Relaxed structures from a DFT study of B2H6 adsorbed on amorphous Al2O3 with 7.2 F per nm²

They can include metastable forms and reference structures, such as a clean host or a free molecule. Learned potentials proposed many of the starting structures, and made any amorphous part.

A slab (Al36B2F8H12O53), relaxed in r2SCAN+rVV10 with the first 52 atoms held:
111
Lattice="10.3634 0 0 -0.0736 10.699 0 0 0 32" pbc="T T F"
H 0.559 4.656 5
H 9.607 0.713 5.199
H 5.632 10.403 5.731
O 0.467 5.129 5.829
O 9.748 10.666 5.761
H 9.216 6.821 6.071
O 5.081 10.394 6.52
H 5.85 3.325 6.611
H 1.074 0.032 6.696
O 8.667 6.339 6.703
O 9.895 2.857 6.856
O 7.309 9.059 6.923
O 7.394 1.112 7.008
O 5.21 2.731 7.013
O 2.407 3.369 7.13
Al 9.449 4.684 7.081
Al 1.776 5.05 7.104
O 2.843 6.349 7.106
Al 8.641 10.293 7.097
O 1.708 0.529 7.281
Al 1.059 2.227 7.485
Al 5.694 1.061 7.626
O 7.882 4.029 7.639
O 9.609 8.793 7.656
Al 8.473 2.212 7.85
Al 5.698 9.097 7.78
Al 8.071 7.673 7.858
O 3.776 9.044 8.201
Al 3.864 3.176 8.336
O 0.419 4.942 8.326
O 9.387 0.712 8.424
Al 3.141 7.388 8.432
O 4.031 1.361 8.509
O 6.329 7.542 8.528
Al 2.936 10.63 8.5
O 5.972 10.427 8.972
Al 6.879 4.149 9.114
O 0.801 2.328 9.245
O 5.134 4.168 9.174
Al 10.305 8.272 9.16
O 1.593 7.613 9.329
O 9.011 7.104 9.36
O 7.605 2.534 9.503
O 2.728 4.054 9.619
Al 0.226 0.58 9.739
O 4.096 6.629 9.674
Al 0.954 4.024 9.782
O 1.936 10.629 9.955
O 7.274 5.504 10.122
Al 5.875 6.843 10.183
O 9.971 9.604 10.252
Al 4.009 4.947 10.604
Al 8.88 5.942 10.702
Al 5.89 10.095 10.681
O 10.067 4.605 10.889
Al 8.131 1.84 11.044
Al 1.988 7.237 11.041
O 9.811 1.267 11.227
O 6.343 8.38 11.204
O 7.014 0.56 11.47
O 2.48 5.627 11.528
O 5.214 5.715 11.645
O 0.303 7.43 11.653
Al 2.601 10.427 11.687
O 4.458 10.55 11.658
Al 10.075 9.136 11.902
O 2.767 8.526 11.98
O 8.051 3.24 12.112
O 2.299 1.425 12.33
O 5.222 2.491 12.303
O 8.612 5.896 12.527
O 0.9 10.177 12.588
Al 9.56 4.269 12.71
Al 0.449 1.196 12.753
Al 5.746 0.691 12.94
F 0.429 3 12.927
Al 7.053 8.495 12.945
O 8.838 8.506 12.941
Al 3.618 2.327 13.052
Al 6.637 3.162 13.201
Al 2.263 5.222 13.268
Al 5.129 5.947 13.383
Al 9.974 6.959 13.353
O 0.551 5.427 13.471
O 3.23 3.881 13.578
Al 2.761 8.139 13.723
O 6.595 9.994 13.682
O 6.488 7.057 13.79
O 3.466 6.521 13.854
O 9.517 1.165 14.041
O 6.18 4.649 14
F 4.271 1.03 14.058
O 6.821 1.678 14.08
Al 7.679 5.646 14.24
F 1.059 7.873 14.154
O 8.715 4.087 14.397
Al 7.916 0.397 14.673
F 3.428 9.307 14.651
F 8.998 6.72 14.852
Al 9.409 2.622 15.143
F 8.224 9.856 15.733
F 0.51 2.951 15.832
F 8.296 1.761 16.13
H 7.215 5.739 16.168
H 7.073 7.794 16.361
H 5.395 6.642 16.522
B 6.572 6.642 16.672
B 7.462 7.777 17.639
H 8.634 7.635 17.712
H 6.863 6.606 17.929
H 6.861 8.619 18.216

A slab (Al36B2F8H12O53), relaxed in r2SCAN+rVV10 with the first 52 atoms held:
111
Lattice="10.3634 0 0 -0.0736 10.699 0 0 0 32" pbc="T T F"
H 0.559 4.656 5
H 9.607 0.713 5.199
H 5.632 10.403 5.731
O 0.467 5.129 5.829
O 9.748 10.666 5.761
H 9.216 6.821 6.071
O 5.081 10.394 6.52
H 5.85 3.325 6.611
H 1.074 0.032 6.696
O 8.667 6.339 6.703
O 9.895 2.857 6.856
O 7.309 9.059 6.923
O 7.394 1.112 7.008
O 5.21 2.731 7.013
O 2.407 3.369 7.13
Al 9.449 4.684 7.081
Al 1.776 5.05 7.104
O 2.843 6.349 7.106
Al 8.641 10.293 7.097
O 1.708 0.529 7.281
Al 1.059 2.227 7.485
Al 5.694 1.061 7.626
O 7.882 4.029 7.639
O 9.609 8.793 7.656
Al 8.473 2.212 7.85
Al 5.698 9.097 7.78
Al 8.071 7.673 7.858
O 3.776 9.044 8.201
Al 3.864 3.176 8.336
O 0.419 4.942 8.326
O 9.387 0.712 8.424
Al 3.141 7.388 8.432
O 4.031 1.361 8.509
O 6.329 7.542 8.528
Al 2.936 10.63 8.5
O 5.972 10.427 8.972
Al 6.879 4.149 9.114
O 0.801 2.328 9.245
O 5.134 4.168 9.174
Al 10.305 8.272 9.16
O 1.593 7.613 9.329
O 9.011 7.104 9.36
O 7.605 2.534 9.503
O 2.728 4.054 9.619
Al 0.226 0.58 9.739
O 4.096 6.629 9.674
Al 0.954 4.024 9.782
O 1.936 10.629 9.955
O 7.274 5.504 10.122
Al 5.875 6.843 10.183
O 9.971 9.604 10.252
Al 4.009 4.947 10.604
Al 8.88 5.941 10.702
Al 5.89 10.095 10.682
O 10.068 4.605 10.889
Al 8.131 1.841 11.045
Al 1.988 7.237 11.041
O 9.81 1.268 11.227
O 6.342 8.38 11.206
O 7.013 0.561 11.47
O 2.482 5.627 11.53
O 5.214 5.712 11.644
O 0.304 7.43 11.653
Al 2.601 10.427 11.688
O 4.458 10.551 11.659
Al 10.074 9.137 11.902
O 2.767 8.526 11.98
O 8.05 3.241 12.113
O 2.3 1.425 12.332
O 5.222 2.493 12.306
O 8.614 5.896 12.528
O 0.899 10.177 12.588
Al 9.56 4.268 12.71
Al 0.449 1.196 12.754
Al 5.746 0.692 12.941
F 0.43 3 12.927
Al 7.053 8.493 12.95
O 8.839 8.505 12.943
Al 3.617 2.327 13.054
Al 6.638 3.162 13.205
Al 2.264 5.222 13.27
Al 5.131 5.949 13.38
Al 9.976 6.96 13.35
O 0.552 5.428 13.473
O 3.227 3.88 13.584
Al 2.761 8.14 13.723
O 6.596 9.995 13.682
O 6.489 7.053 13.786
O 3.468 6.522 13.857
O 9.516 1.167 14.042
O 6.176 4.649 14.008
F 4.272 1.032 14.06
O 6.822 1.677 14.082
Al 7.678 5.647 14.238
F 1.058 7.872 14.154
O 8.713 4.087 14.396
F 3.417 9.316 14.647
Al 7.917 0.394 14.674
F 8.999 6.719 14.854
Al 9.405 2.622 15.145
F 8.237 9.849 15.726
F 0.506 2.953 15.835
F 8.295 1.755 16.131
H 7.046 5.739 16.118
H 5.532 8.13 16.399
H 7.55 7.704 16.583
B 7.348 6.499 17.019
B 6.389 7.933 17.195
H 8.23 6.17 17.737
H 6.258 6.693 17.692
H 6.604 8.65 18.112
